Relaxed crystal structures

CaIBr (F-43m), relaxed in r2SCAN+rVV10:
{"group": "F-43m", "cell": {"a": 12.213}, "sites": [["Ca", "16e", 0.1215, 0.1215, 0.1215], ["I", "16e", 0.3771, 0.3771, 0.3771], ["Br", "16e", 0.8843, 0.8843, 0.8843]]}

Rb2PdI2Br4 (I4/mmm), relaxed in r2SCAN+rVV10:
{"group": "I4/mmm", "cell": {"a": 7.64, "c": 10.251}, "sites": [["Rb", "4d", 0, 0.5, 0.25], ["Pd", "2a", 0, 0, 0], ["Br", "8h", 0.2306, 0.2306, 0], ["I", "4e", 0, 0, 0.2619]]}

Rb2PtI2Br4 (I4/mmm), relaxed in r2SCAN+rVV10:
{"group": "I4/mmm", "cell": {"a": 7.597, "c": 10.504}, "sites": [["Rb", "4d", 0, 0.5, 0.25], ["Pt", "2a", 0, 0, 0], ["Br", "8h", 0.2316, 0.2316, 0], ["I", "4e", 0, 0, 0.2547]]}
